Relaxed point defects in Ho3CuSiSe7 (P63)

Each is one defect in a periodic cell, named by the atoms that it adds and removes. Nearby atoms may have rearranged, and its site needn't be the most stable one. Unless it was free, the lattice is the bulk crystal's, which may come from another functional.

One Se vacancy (Cu4Ho12Se27Si4, charge +2), loosely relaxed in r2SCAN:
47
Lattice="10.2237 0 0 5.1118 8.854 0 0 0 12.0835" pbc="T T T"
Se 8.114 0.871 0.227
Se 1.876 1.437 0.297
Se 5.434 6.5 0.346
Cu 5.148 8.819 0.425
Se 11.936 4.669 1.547
Se 10.521 8.019 1.471
Se 5.06 2.983 1.735
Si 11.242 6.382 2.83
Ho 7.164 1.322 2.938
Ho 2.532 1.913 3.085
Ho 5.331 5.653 3.145
Se 9.878 2.306 3.201
Se 7.219 7.795 3.198
Cu 5.118 8.847 3.216
Se 13.279 7.466 3.487
Se 7.033 3.788 4.532
Se 4.853 0.85 4.564
Se 3.392 4.151 4.658
Se 10.228 5.904 4.765
Si 5.128 2.923 5.5
Ho 9.776 3.111 6.04
Ho 8.017 7.612 6.029
Se 1.841 1.373 6.247
Se 5.34 6.544 6.249
Se 8.032 0.94 6.348
Ho 12.703 6.936 6.296
Cu 10.172 0.009 6.365
Se 8.246 5.062 7.584
Se 11.8 4.606 7.661
Se 10.38 7.967 7.69
Se 5.132 2.93 7.761
Si 10.126 5.873 8.587
Ho 2.564 1.945 9.004
Ho 5.575 5.662 9.02
Ho 7.29 1.268 9.108
Se 9.971 2.282 9.329
Se 13.452 7.43 9.253
Se 7.241 7.94 9.318
Cu 5.094 8.816 9.462
Se 4.85 0.898 10.627
Se 3.48 4.218 10.566
Se 7.083 3.809 10.765
Se 10.128 5.851 10.876
Si 5.115 2.972 11.557
Ho 12.825 6.866 11.903
Ho 9.851 3.054 12.021
Ho 8.022 7.753 12.041

One Se vacancy (Cu4Ho12Se27Si4, charge -2), loosely relaxed in r2SCAN:
47
Lattice="10.2237 0 0 5.1118 8.854 0 0 0 12.0835" pbc="T T T"
Ho 12.646 6.94 0.141
Ho 8.101 7.607 0.093
Ho 9.918 3.24 0.233
Se 8.123 0.957 0.327
Se 1.915 1.373 0.317
Se 5.424 6.498 0.336
Cu 5.138 8.827 0.429
Se 10.442 7.991 1.635
Se 5.131 2.988 1.69
Se 12 4.631 1.653
Si 9.949 5.707 2.203
Ho 7.276 1.299 3.015
Ho 2.578 1.917 3.027
Ho 5.341 5.727 3.068
Se 9.979 2.325 3.263
Se 13.405 7.517 3.318
Se 7.256 7.828 3.257
Cu 5.126 8.833 3.348
Se 4.901 0.92 4.507
Se 7.047 3.858 4.495
Se 3.435 4.177 4.556
Se 10.183 5.892 4.665
Si 5.159 2.982 5.45
Ho 9.878 3.278 6.019
Ho 12.621 6.929 6.022
Ho 8.108 7.446 6.039
Se 8.117 1.007 6.299
Se 1.932 1.313 6.26
Se 5.275 6.541 6.312
Cu 10.228 0.019 6.439
Se 11.946 4.6 7.483
Se 10.458 8.046 7.472
Se 8.274 5.037 7.591
Se 5.157 2.964 7.726
Si 10.263 5.921 8.613
Ho 7.339 1.293 9.041
Ho 2.569 1.95 8.964
Ho 5.545 5.697 9.036
Se 10.019 2.319 9.443
Se 7.256 7.925 9.369
Se 13.391 7.483 9.459
Cu 15.316 8.829 9.536
Se 3.478 4.211 10.546
Se 4.887 0.882 10.551
Se 7.077 3.803 10.691
Se 10.08 5.837 11.193
Si 5.126 2.952 11.497

One Se vacancy (Cu4Ho12Se27Si4, charge +1, atomic moments summing to 0.6 μB), loosely relaxed in r2SCAN:
47
Lattice="10.2237 0 0 5.1118 8.854 0 0 0 12.0835" pbc="T T T"
Ho 8.035 7.705 0.007
Se 8.108 0.876 0.222
Se 1.878 1.401 0.264
Se 5.438 6.498 0.34
Cu 5.135 8.814 0.433
Se 11.861 4.59 1.499
Se 10.48 7.993 1.498
Se 5.099 2.998 1.741
Si 11.168 6.293 2.826
Ho 7.221 1.301 2.949
Ho 2.545 1.92 3.032
Ho 5.339 5.726 3.141
Se 9.912 2.313 3.231
Se 7.27 7.84 3.215
Cu 0.047 0.003 3.271
Se 13.333 7.485 3.384
Se 7.028 3.798 4.543
Se 4.855 0.87 4.552
Se 3.391 4.171 4.627
Se 10.116 5.86 4.76
Si 5.12 2.94 5.488
Ho 9.772 3.118 6.049
Ho 8.01 7.616 6.041
Ho 12.694 6.924 6.199
Se 8.037 0.924 6.337
Se 1.846 1.377 6.277
Se 5.327 6.542 6.263
Cu 10.182 0.008 6.405
Se 11.815 4.62 7.644
Se 8.242 5.069 7.603
Se 10.399 7.974 7.659
Se 5.125 2.941 7.755
Si 10.14 5.886 8.568
Ho 2.562 1.939 9.023
Ho 5.566 5.676 9.028
Ho 7.294 1.265 9.102
Se 9.969 2.293 9.329
Se 13.442 7.435 9.298
Se 7.241 7.941 9.336
Cu 15.313 8.822 9.469
Se 4.861 0.904 10.619
Se 3.485 4.218 10.577
Se 7.079 3.809 10.744
Se 10.137 5.865 10.855
Si 5.124 2.971 11.566
Ho 9.854 3.068 12.045
Ho 12.811 6.867 11.982

One Ho vacancy (Cu4Ho11Se28Si4, charge -3), relaxed in r2SCAN:
47
Lattice="10.2237 0 0 5.1118 8.854 0 0 0 12.0835" pbc="T T T"
Ho 12.74 6.924 0.041
Ho 8.056 7.551 0.053
Se 8.053 0.845 0.201
Se 1.958 1.285 0.302
Se 5.355 6.539 0.264
Cu 10.225 0.034 0.389
Se 11.922 4.658 1.592
Se 8.251 5.05 1.589
Se 10.456 7.919 1.588
Se 5.115 2.952 1.689
Si 10.191 5.813 2.46
Ho 7.37 1.286 2.899
Ho 2.515 1.986 2.925
Ho 5.615 5.708 2.989
Se 13.489 7.504 3.345
Se 7.269 7.958 3.346
Se 9.989 2.332 3.446
Cu 0.023 0.023 3.509
Se 4.894 0.913 4.491
Se 3.495 4.228 4.545
Se 7.063 3.763 4.617
Se 10.215 5.883 4.749
Si 5.129 2.949 5.498
Ho 12.785 6.929 6.046
Ho 8.063 7.604 6.063
Ho 9.825 3.094 6.21
Se 8.073 0.884 6.35
Se 5.381 6.542 6.338
Se 1.953 1.375 6.385
Cu 0.035 0.022 6.464
Se 10.481 8.011 7.547
Se 11.882 4.682 7.611
Se 8.304 5.13 7.655
Se 5.1 2.938 7.76
Si 10.23 5.974 8.567
Ho 7.321 1.238 9.149
Ho 5.51 5.676 9.117
Ho 2.449 1.936 9.168
Se 9.919 2.308 9.215
Se 13.45 7.428 9.335
Se 7.227 7.921 9.354
Cu 15.304 8.85 9.382
Se 4.844 0.897 10.594
Se 7.019 3.776 10.627
Se 3.405 4.21 10.627
Se 10.236 5.983 10.785
Si 5.109 2.97 11.503

One Ho vacancy (Cu4Ho11Se28Si4, charge -2, atomic moments summing to 0.8 μB), relaxed in r2SCAN:
47
Lattice="10.2237 0 0 5.1118 8.854 0 0 0 12.0835" pbc="T T T"
Ho 12.721 6.842 0.005
Ho 8.124 7.557 0.017
Se 8.051 0.876 0.198
Se 1.892 1.265 0.304
Se 5.388 6.549 0.252
Cu 10.153 0.008 0.412
Se 11.934 4.649 1.6
Se 8.28 5.089 1.574
Se 10.511 7.951 1.577
Se 5.109 2.955 1.703
Si 10.222 5.834 2.47
Ho 7.352 1.273 2.967
Ho 2.51 1.996 2.982
Ho 5.626 5.714 3.018
Se 13.504 7.49 3.334
Se 7.274 7.971 3.338
Se 9.976 2.33 3.419
Cu 0.023 0.024 3.551
Se 4.884 0.912 4.51
Se 7.073 3.762 4.622
Se 3.499 4.236 4.556
Se 10.222 5.899 4.751
Si 5.131 2.953 5.503
Ho 12.793 6.915 6.044
Ho 8.069 7.617 6.069
Ho 9.811 3.096 6.195
Se 8.069 0.875 6.326
Se 5.393 6.543 6.331
Se 1.944 1.389 6.359
Cu 0.034 0.022 6.461
Se 11.88 4.668 7.614
Se 10.496 8.012 7.555
Se 8.306 5.134 7.653
Se 5.1 2.939 7.766
Si 10.234 5.97 8.558
Ho 7.289 1.225 9.117
Ho 2.428 1.967 9.132
Ho 5.529 5.671 9.103
Se 9.892 2.294 9.207
Se 13.458 7.42 9.332
Se 7.237 7.936 9.338
Cu 15.309 8.845 9.361
Se 4.799 0.9 10.622
Se 7.015 3.754 10.632
Se 3.407 4.224 10.643
Se 10.237 5.956 10.778
Si 5.104 2.976 11.524

One Cu vacancy (Cu3Ho12Se28Si4, charge -1), relaxed in r2SCAN:
47
Lattice="10.2237 0 0 5.1118 8.854 0 0 0 12.0835" pbc="T T T"
Ho 9.813 3.077 0.036
Ho 12.827 6.949 0.02
Ho 7.98 7.638 0.033
Se 8.14 0.878 0.269
Se 1.848 1.374 0.265
Se 5.37 6.603 0.262
Se 11.876 4.646 1.538
Se 10.465 7.977 1.529
Se 8.288 5.083 1.569
Se 5.114 2.945 1.722
Si 10.214 5.909 2.471
Ho 7.29 1.231 2.937
Ho 2.546 1.933 2.935
Ho 5.527 5.708 2.945
Se 9.967 2.292 3.309
Se 13.439 7.456 3.346
Se 7.243 7.937 3.304
Cu 15.316 8.828 3.519
Se 4.865 0.873 4.542
Se 7.045 3.754 4.579
Se 3.475 4.201 4.55
Se 10.22 5.9 4.733
Si 5.124 2.935 5.499
Ho 9.805 3.138 6.054
Ho 12.794 6.927 6.07
Ho 8.039 7.62 6.057
Se 8.088 0.919 6.365
Se 1.901 1.396 6.373
Se 5.376 6.541 6.35
Cu 0.02 0.014 6.476
Se 11.868 4.64 7.587
Se 8.289 5.088 7.619
Se 10.469 7.976 7.586
Se 5.109 2.94 7.766
Si 10.213 5.909 8.532
Ho 7.294 1.231 9.128
Ho 2.541 1.936 9.139
Ho 5.54 5.707 9.128
Se 7.258 7.936 9.344
Se 9.96 2.301 9.353
Se 13.446 7.445 9.352
Cu 5.1 8.829 9.428
Se 4.857 0.869 10.62
Se 7.055 3.752 10.648
Se 3.478 4.223 10.62
Se 10.22 5.896 10.786
Si 5.124 2.939 11.551

One Si vacancy (Cu4Ho12Se28Si3, charge -4), loosely relaxed in r2SCAN:
47
Lattice="10.2237 0 0 5.1118 8.854 0 0 0 12.0835" pbc="T T T"
Se 8.135 0.98 0.225
Se 1.946 1.319 0.212
Se 5.288 6.55 0.217
Ho 9.829 3.302 0.267
Ho 12.624 6.867 0.268
Ho 8.174 7.497 0.3
Cu 0.029 0.019 0.39
Se 11.973 4.549 1.566
Se 8.172 5.046 1.611
Se 10.512 8.112 1.572
Se 5.112 2.95 1.66
Ho 2.523 2.085 2.846
Ho 7.172 1.148 2.861
Ho 5.651 5.641 2.855
Se 9.931 2.286 3.268
Se 13.458 7.43 3.292
Se 7.255 7.96 3.256
Cu 5.094 8.826 3.401
Se 4.821 0.891 4.511
Se 3.504 4.228 4.519
Se 7.046 3.721 4.558
Se 10.203 5.893 4.781
Si 5.119 2.935 5.479
Ho 9.852 3.289 5.977
Ho 12.6 6.892 5.953
Ho 8.137 7.479 5.971
Se 8.099 0.93 6.354
Se 1.912 1.38 6.364
Se 5.34 6.551 6.356
Cu 0.024 0.023 6.464
Se 11.885 4.637 7.644
Se 10.454 8 7.636
Se 5.104 2.94 7.737
Se 8.271 5.075 7.679
Si 10.211 5.914 8.553
Ho 7.333 1.244 9.095
Ho 2.533 1.896 9.109
Ho 5.508 5.754 9.113
Se 9.982 2.316 9.434
Se 7.255 7.915 9.438
Se 13.408 7.466 9.475
Cu 15.316 8.831 9.526
Se 4.896 0.892 10.544
Se 3.474 4.187 10.547
Se 7.031 3.777 10.583
Se 10.215 5.9 10.828
Si 5.128 2.943 11.487

One Si vacancy (Cu4Ho12Se28Si3, charge -3, atomic moments summing to 0.7 μB), relaxed in r2SCAN:
47
Lattice="10.2237 0 0 5.1118 8.854 0 0 0 12.0835" pbc="T T T"
Se 8.148 0.95 0.249
Se 1.934 1.329 0.223
Ho 9.888 3.246 0.204
Ho 8.208 7.586 0.223
Se 5.355 6.509 0.251
Ho 12.635 6.884 0.253
Cu 5.154 8.822 0.37
Se 11.921 4.558 1.572
Se 8.186 5.068 1.564
Se 10.505 8.106 1.578
Se 5.116 2.979 1.683
Ho 7.164 1.147 2.896
Ho 2.515 2.079 2.884
Ho 5.589 5.674 2.945
Se 9.911 2.286 3.244
Se 7.257 7.955 3.241
Se 13.454 7.428 3.277
Cu 5.099 8.826 3.369
Se 4.812 0.889 4.528
Se 3.48 4.226 4.545
Se 7.04 3.728 4.566
Se 10.156 5.877 4.747
Si 5.113 2.937 5.488
Ho 12.586 6.881 5.939
Ho 9.835 3.282 5.973
Ho 8.121 7.486 5.979
Se 1.898 1.383 6.349
Se 5.328 6.551 6.344
Se 8.088 0.928 6.35
Cu 0.013 0.023 6.459
Se 11.88 4.644 7.637
Se 10.458 7.993 7.633
Se 5.116 2.951 7.749
Se 8.266 5.068 7.691
Si 10.208 5.912 8.554
Ho 7.348 1.238 9.1
Ho 2.547 1.905 9.083
Ho 5.521 5.746 9.104
Se 9.988 2.312 9.42
Se 7.269 7.923 9.411
Se 13.427 7.462 9.486
Cu 5.108 8.828 9.527
Se 4.898 0.895 10.558
Se 7.051 3.782 10.639
Se 3.48 4.192 10.558
Se 10.228 5.899 10.828
Si 5.126 2.948 11.507

One interstitial Se atom (Cu4Ho12Se29Si4, charge -2), relaxed in r2SCAN:
49
Lattice="10.2237 0 0 5.1118 8.854 0 0 0 12.0835" pbc="T T T"
Cu 15.155 8.76 0.048
Ho 12.92 6.701 0.108
Se 7.927 0.806 0.186
Ho 8.187 7.893 0.156
Se 5.536 6.559 0.302
Se 3.997 1.385 1.452
Se 12.021 4.349 1.623
Se 8.506 5.214 1.639
Se 10.713 7.768 1.633
Se 6.007 3.542 1.701
Si 10.479 5.732 2.544
Ho 6.98 1.222 2.905
Ho 5.541 5.784 3.195
Se 9.737 2.249 3.295
Se 13.475 7.406 3.343
Se 7.26 7.955 3.412
Ho 2.294 1.965 3.456
Cu 15.304 8.83 3.508
Se 4.807 0.868 4.738
Se 7.057 3.752 4.729
Se 3.503 4.223 4.663
Se 10.294 5.82 4.809
Si 5.133 2.94 5.61
Ho 12.815 6.831 6.089
Ho 9.661 3.102 6.157
Ho 8.05 7.655 6.197
Se 8.002 0.814 6.307
Se 1.798 1.423 6.354
Se 5.402 6.521 6.367
Cu 15.289 8.834 6.461
Se 10.533 7.909 7.62
Se 11.875 4.587 7.67
Se 8.294 5.13 7.665
Se 5.074 2.955 7.847
Si 10.239 5.872 8.611
Ho 7.212 1.123 9.071
Se 9.766 2.301 9.084
Ho 2.434 2.002 9.162
Ho 5.606 5.677 9.202
Se 7.281 7.957 9.223
Se 13.494 7.364 9.401
Cu 15.322 8.846 9.402
Se 4.8 0.839 10.517
Se 6.969 3.613 10.588
Se 3.522 4.186 10.745
Se 10.215 5.879 10.858
Se 1.449 1.458 11.774
Si 5.018 2.788 11.836
Ho 9.534 3.136 11.977

One interstitial Se atom (Cu4Ho12Se29Si4, charge -1, atomic moments summing to 0.7 μB), loosely relaxed in r2SCAN:
49
Lattice="10.2237 0 0 5.1118 8.854 0 0 0 12.0835" pbc="T T T"
Ho 12.87 6.749 0.119
Ho 8.145 7.841 0.099
Cu 15.19 8.708 0.137
Se 7.993 0.808 0.275
Se 5.52 6.488 0.289
Se 3.477 1.555 1.26
Se 11.878 4.438 1.616
Se 8.38 5.227 1.643
Se 10.627 7.9 1.625
Se 5.888 3.217 1.78
Si 10.351 5.851 2.539
Ho 7.245 1.119 3.094
Ho 5.652 5.722 3.12
Se 9.815 2.255 3.336
Se 13.51 7.339 3.31
Se 7.264 7.96 3.421
Cu 5.087 8.806 3.489
Ho 2.317 1.992 3.598
Se 4.838 0.884 4.672
Se 7.092 3.739 4.719
Se 3.552 4.257 4.658
Se 10.268 5.857 4.807
Si 5.16 2.934 5.598
Ho 12.839 6.817 6.089
Ho 9.688 3.116 6.181
Ho 8.076 7.626 6.183
Se 8.031 0.807 6.262
Se 1.82 1.401 6.39
Se 5.424 6.512 6.366
Cu 15.309 8.817 6.458
Se 10.551 7.926 7.619
Se 11.89 4.6 7.668
Se 8.303 5.125 7.682
Se 5.104 2.943 7.838
Si 10.247 5.889 8.604
Ho 7.234 1.136 9.043
Ho 2.502 2.006 9.114
Se 9.789 2.309 9.102
Ho 5.605 5.694 9.183
Se 7.309 7.945 9.234
Cu 0.018 0.001 9.43
Se 13.504 7.393 9.415
Se 4.861 0.822 10.562
Se 6.987 3.633 10.603
Se 3.53 4.193 10.731
Se 10.223 5.9 10.853
Se 1.396 1.433 11.648
Si 5.057 2.8 11.765
Ho 9.511 3.186 12.013

One interstitial Ho atom (Cu4Ho13Se28Si4, charge +3), loosely relaxed in r2SCAN:
49
Lattice="10.2237 0 0 5.1118 8.854 0 0 0 12.0835" pbc="T T T"
Se 8.16 0.953 0.23
Se 1.89 1.391 0.35
Se 5.477 6.499 0.357
Se 10.53 7.968 1.537
Se 11.881 4.595 1.612
Se 8.32 5.105 1.607
Se 5.078 3.047 1.726
Ho 0.079 0.005 1.881
Si 10.243 5.912 2.538
Ho 7.041 1.357 2.854
Ho 2.718 1.984 3.136
Ho 5.704 5.59 3.215
Se 13.488 7.425 3.323
Se 7.316 7.96 3.342
Se 10.042 2.328 3.375
Cu 9.196 0.443 4.486
Se 4.96 0.829 4.619
Se 7.167 3.652 4.649
Se 3.571 4.208 4.638
Se 10.282 5.91 4.785
Si 5.21 2.907 5.563
Ho 12.812 6.931 6.068
Ho 8.161 7.622 6.099
Ho 9.919 3.177 6.162
Se 5.453 6.514 6.249
Se 2.017 1.439 6.293
Se 8.234 0.899 6.541
Cu 5.338 8.827 6.563
Se 11.981 4.685 7.624
Se 8.355 5.111 7.63
Se 10.561 8.02 7.634
Se 5.208 2.927 7.81
Si 10.285 5.936 8.498
Ho 2.636 1.987 9.021
Ho 5.602 5.671 8.986
Cu 0.068 0.088 9.051
Ho 7.308 1.273 9.191
Se 10.023 2.392 9.298
Se 7.292 7.963 9.276
Se 13.522 7.458 9.395
Se 3.499 4.253 10.605
Se 4.872 0.897 10.666
Se 7.079 3.8 10.671
Se 10.226 5.925 10.764
Cu 14.89 8.346 11.265
Si 5.135 2.984 11.543
Ho 9.855 3.292 12.001
Ho 8.165 7.616 12.034
Ho 12.665 6.74 12.061

One interstitial Ho atom (Cu4Ho13Se28Si4, charge +2, atomic moments summing to 0.7 μB), loosely relaxed in r2SCAN:
49
Lattice="10.2237 0 0 5.1118 8.854 0 0 0 12.0835" pbc="T T T"
Se 8.146 0.966 0.216
Se 1.894 1.391 0.35
Se 5.461 6.495 0.356
Se 10.533 7.966 1.527
Se 11.894 4.597 1.611
Se 8.324 5.092 1.594
Se 5.093 3.026 1.738
Ho 5.176 8.839 1.893
Si 10.241 5.908 2.517
Ho 7.079 1.374 2.866
Ho 2.741 1.952 3.13
Ho 5.63 5.586 3.187
Se 13.466 7.444 3.348
Se 7.326 7.946 3.335
Se 10.067 2.332 3.385
Cu 9.217 0.451 4.504
Se 4.976 0.824 4.619
Se 3.559 4.201 4.637
Se 7.178 3.687 4.657
Se 10.276 5.907 4.772
Si 5.222 2.911 5.549
Ho 12.8 6.931 6.05
Ho 8.154 7.609 6.067
Ho 9.908 3.184 6.151
Se 2.025 1.434 6.297
Se 5.441 6.522 6.27
Se 8.233 0.905 6.552
Cu 5.339 8.834 6.582
Se 11.978 4.684 7.612
Se 8.351 5.113 7.626
Se 10.557 8.016 7.619
Se 5.212 2.938 7.811
Si 10.285 5.936 8.496
Ho 2.648 1.98 9.016
Ho 5.594 5.672 8.996
Cu 0.078 0.085 9.061
Ho 7.31 1.293 9.207
Se 10.037 2.391 9.303
Se 7.304 7.961 9.287
Se 13.518 7.47 9.394
Se 3.488 4.252 10.59
Se 4.871 0.893 10.658
Se 7.082 3.809 10.678
Se 10.218 5.912 10.77
Cu 14.889 8.358 11.274
Si 5.128 2.988 11.542
Ho 9.87 3.26 12.018
Ho 8.154 7.621 12.047
Ho 12.655 6.754 12.057

One interstitial Cu atom (Cu5Ho12Se28Si4, charge +1), loosely relaxed in r2SCAN:
49
Lattice="10.2237 0 0 5.1118 8.854 0 0 0 12.0835" pbc="T T T"
Ho 9.786 3.136 0.041
Ho 7.93 7.38 0.015
Se 8.078 0.89 0.294
Se 1.867 1.31 0.36
Se 5.3 6.47 0.356
Cu 5.094 8.794 0.504
Cu 4.177 0.997 0.8
Se 10.483 7.903 1.543
Se 11.84 4.624 1.557
Se 8.241 5.002 1.644
Se 5.166 2.961 1.719
Si 10.158 5.835 2.528
Ho 7.295 1.227 3.069
Ho 2.474 1.928 3.162
Ho 5.486 5.749 3.164
Se 9.926 2.291 3.324
Se 7.243 7.917 3.326
Se 13.408 7.448 3.362
Cu 15.303 8.818 3.452
Se 4.855 0.869 4.572
Se 7.026 3.757 4.623
Se 3.441 4.201 4.614
Se 10.201 5.885 4.774
Si 5.108 2.93 5.524
Ho 9.778 3.149 6.074
Ho 12.758 6.92 6.099
Ho 8.034 7.598 6.08
Se 8.064 0.919 6.33
Se 1.874 1.388 6.316
Se 5.358 6.543 6.299
Cu 10.215 0.013 6.447
Se 11.85 4.632 7.61
Se 8.263 5.074 7.631
Se 10.443 7.971 7.612
Se 5.1 2.932 7.781
Si 10.185 5.897 8.536
Ho 2.533 1.942 9.028
Ho 5.51 5.699 9.027
Ho 7.34 1.257 9.061
Se 13.432 7.447 9.345
Se 9.976 2.295 9.375
Se 7.239 7.92 9.364
Cu 15.313 8.822 9.479
Se 4.891 0.924 10.531
Se 7.09 3.824 10.63
Se 3.443 4.206 10.613
Se 10.198 5.875 10.8
Si 5.161 3.018 11.5
Ho 12.759 6.882 12.062

One interstitial Si atom (Cu4Ho12Se28Si5, charge +4), loosely relaxed in r2SCAN:
49
Lattice="10.2237 0 0 5.1118 8.854 0 0 0 12.0835" pbc="T T T"
Ho 12.724 6.749 0.114
Se 5.484 6.447 0.26
Se 1.73 1.361 0.441
Se 8.21 1.107 0.48
Se 11.835 4.565 1.595
Se 8.3 5.083 1.581
Se 10.506 7.985 1.573
Si 10.165 0.596 1.675
Se 5.126 2.933 1.757
Si 10.212 5.909 2.513
Ho 5.624 5.622 3.042
Ho 7.161 1.266 3.21
Ho 2.676 2.017 3.184
Se 13.455 7.438 3.184
Se 7.33 7.95 3.242
Se 9.949 2.285 3.313
Cu 5.16 8.643 3.827
Se 3.522 4.295 4.586
Se 4.844 0.918 4.675
Se 7.105 3.798 4.665
Se 10.212 5.885 4.761
Si 5.154 3.023 5.554
Ho 12.773 6.923 5.961
Ho 8.078 7.67 6.102
Se 8.08 0.927 6.225
Se 1.885 1.487 6.204
Ho 9.793 3.225 6.221
Se 5.389 6.616 6.27
Cu 10.252 0.072 6.402
Se 11.959 4.743 7.626
Se 10.549 8.044 7.567
Se 8.305 5.184 7.68
Se 5.112 3.052 7.798
Si 10.267 5.993 8.497
Ho 7.179 1.284 8.937
Ho 2.594 2.03 8.917
Ho 5.534 5.755 9.112
Cu 10.272 0.095 9.206
Se 9.931 2.397 9.192
Se 7.285 8.02 9.28
Se 13.504 7.6 9.569
Se 4.812 0.893 10.65
Se 7.031 3.725 10.632
Se 3.4 4.191 10.678
Se 10.263 6.044 10.762
Si 5.091 2.944 11.577
Cu 14.985 8.495 11.612
Ho 9.802 3.47 11.861
Ho 8.145 7.581 12.061

One interstitial Si atom (Cu4Ho12Se28Si5, charge +3, atomic moments summing to 0.7 μB), loosely relaxed in r2SCAN:
49
Lattice="10.2237 0 0 5.1118 8.854 0 0 0 12.0835" pbc="T T T"
Ho 12.636 6.82 0.047
Se 8.242 0.958 0.414
Se 1.795 1.355 0.421
Se 5.423 6.704 0.401
Si 0.071 0.072 1.328
Se 11.845 4.633 1.605
Se 8.274 5.155 1.615
Se 10.505 8.022 1.6
Se 5.136 2.997 1.801
Si 10.207 5.947 2.544
Ho 7.284 1.3 3.215
Ho 2.59 1.996 3.206
Ho 5.57 5.705 3.234
Se 13.431 7.452 3.334
Se 9.97 2.373 3.406
Se 7.311 7.963 3.383
Cu 10.223 0.008 3.635
Se 4.878 0.91 4.65
Se 7.08 3.805 4.702
Se 3.475 4.26 4.654
Se 10.223 5.94 4.794
Si 5.137 2.988 5.562
Ho 12.756 6.946 6.046
Ho 9.831 3.221 6.141
Ho 8.089 7.661 6.133
Cu 0.032 0.056 6.264
Se 8.091 0.945 6.294
Se 1.91 1.457 6.313
Se 5.39 6.58 6.282
Se 11.915 4.705 7.642
Se 10.51 8.048 7.626
Se 8.304 5.146 7.671
Se 5.112 2.997 7.819
Si 10.241 5.972 8.517
Cu 10.242 0.059 8.826
Ho 7.233 1.313 9.005
Ho 2.589 2.026 9.022
Ho 5.561 5.696 9.004
Se 9.952 2.348 9.311
Se 7.253 8.001 9.316
Se 13.442 7.49 9.379
Se 4.864 0.929 10.685
Se 7.062 3.803 10.696
Se 3.49 4.272 10.696
Se 10.231 5.96 10.784
Cu 14.871 8.491 11.084
Si 5.139 2.994 11.634
Ho 9.783 3.37 12.038
Ho 8.222 7.626 12.05

Se in place of one Ho atom (Cu4Ho11Se29Si4, charge +1), loosely relaxed in r2SCAN:
48
Lattice="10.2237 0 0 5.1118 8.854 0 0 0 12.0835" pbc="T T T"
Se 9.887 2.448 0.125
Se 7.944 0.883 0.307
Se 2.123 1.253 0.266
Se 5.371 6.657 0.273
Cu 10.227 0.128 0.417
Se 11.913 4.595 1.543
Se 10.527 7.977 1.487
Se 8.302 5.067 1.56
Se 5.105 2.986 1.703
Si 10.244 5.87 2.42
Ho 2.602 1.957 3.048
Ho 5.551 5.742 3.049
Ho 7.257 1.245 3.126
Se 9.968 2.271 3.197
Se 13.446 7.475 3.33
Se 7.283 7.95 3.316
Cu 5.125 8.824 3.454
Se 4.838 0.895 4.583
Se 7.036 3.793 4.592
Se 3.461 4.232 4.567
Se 10.233 5.946 4.691
Si 5.108 2.971 5.503
Ho 9.809 3.265 5.881
Ho 12.771 6.922 6.05
Ho 8.018 7.621 6.077
Se 8.099 1.008 6.324
Se 5.357 6.562 6.291
Se 1.844 1.427 6.383
Cu 10.205 0.031 6.509
Se 10.476 8.009 7.542
Se 11.83 4.615 7.576
Se 8.314 5.058 7.614
Se 5.091 2.969 7.759
Si 10.221 5.945 8.511
Ho 7.196 1.278 9.022
Ho 5.5 5.689 9.018
Ho 2.595 1.936 9.086
Se 13.429 7.499 9.316
Se 7.256 7.924 9.278
Cu 15.327 8.841 9.45
Se 9.992 2.297 9.708
Se 4.847 0.91 10.618
Se 7.002 3.814 10.609
Se 3.422 4.247 10.595
Se 10.255 5.896 10.737
Si 5.108 3.013 11.518
Ho 12.747 6.74 12.018
Ho 8.148 7.387 11.992

Se in place of one Ho atom (Cu4Ho11Se29Si4, charge -1), loosely relaxed in r2SCAN:
48
Lattice="10.2237 0 0 5.1118 8.854 0 0 0 12.0835" pbc="T T T"
Se 8.116 0.951 0.213
Se 5.412 6.51 0.245
Se 1.832 1.412 0.38
Cu 5.102 8.807 0.403
Se 9.991 3.279 0.552
Se 8.389 5.105 1.473
Se 10.488 8.042 1.534
Se 11.83 4.625 1.562
Se 5.074 2.951 1.708
Si 10.224 6.002 2.509
Ho 7.352 1.251 2.96
Ho 5.466 5.613 3.022
Ho 2.536 1.815 3.111
Se 13.415 7.372 3.248
Se 7.274 7.789 3.283
Cu 5.114 8.699 3.472
Se 10.01 2.156 3.599
Se 4.918 0.858 4.523
Se 7.06 3.746 4.578
Se 3.441 4.157 4.572
Se 10.217 5.872 4.751
Si 5.135 2.92 5.489
Ho 12.773 6.913 6.038
Ho 8.057 7.569 6.068
Se 8.051 0.849 6.308
Se 1.96 1.339 6.319
Ho 9.815 3.042 6.27
Se 5.364 6.516 6.28
Cu 5.139 8.848 6.371
Se 10.482 8.015 7.514
Se 11.881 4.687 7.605
Se 5.105 2.949 7.749
Se 8.301 5.128 7.665
Si 10.232 5.993 8.54
Ho 7.283 1.252 9.09
Ho 2.453 1.993 9.067
Ho 5.505 5.696 9.09
Se 9.9 2.316 9.156
Cu 10.207 0.02 9.309
Se 13.462 7.472 9.31
Se 7.237 7.962 9.286
Se 4.785 0.93 10.61
Se 6.986 3.782 10.63
Se 3.373 4.253 10.616
Se 10.284 6.19 10.75
Si 5.061 3.007 11.516
Ho 12.805 6.977 12.036
Ho 8.082 7.655 11.993
